Relaxed structures from a DFT study of gaseous SiF2Cl; name: chlorodifluorosilyl radical

They can include metastable forms and fragments. An ion may have rearranged or come apart. Learned potentials proposed many of the starting structures.

The neutral form of SiF2Cl (1 Cl, 2 F and 1 Si atoms, doublet), relaxed in ωB97X-D3(BJ):
4
pbc="F F F"
Si 0.08 -0.426 0.184
F -1.035 -0.674 -0.924
F -0.609 0.391 1.362
Cl 1.564 0.709 -0.622

The cation of SiF2Cl (1 Cl, 2 F and 1 Si atoms, charge +1, singlet), relaxed in ωB97X-D3(BJ):
4
pbc="F F F"
Si -0.07 -0.018 0.021
F -1.033 -0.747 -0.919
F -0.617 0.331 1.407
Cl 1.719 0.434 -0.509

The anion of SiF2Cl (1 Cl, 2 F and 1 Si atoms, charge -1, singlet), relaxed in ωB97X-D3(BJ):
4
pbc="F F F"
Si -0.377 -0.143 0.596
F 0.624 -1.371 0.087
F 0.795 1.025 0.774
Cl -1.042 0.489 -1.456
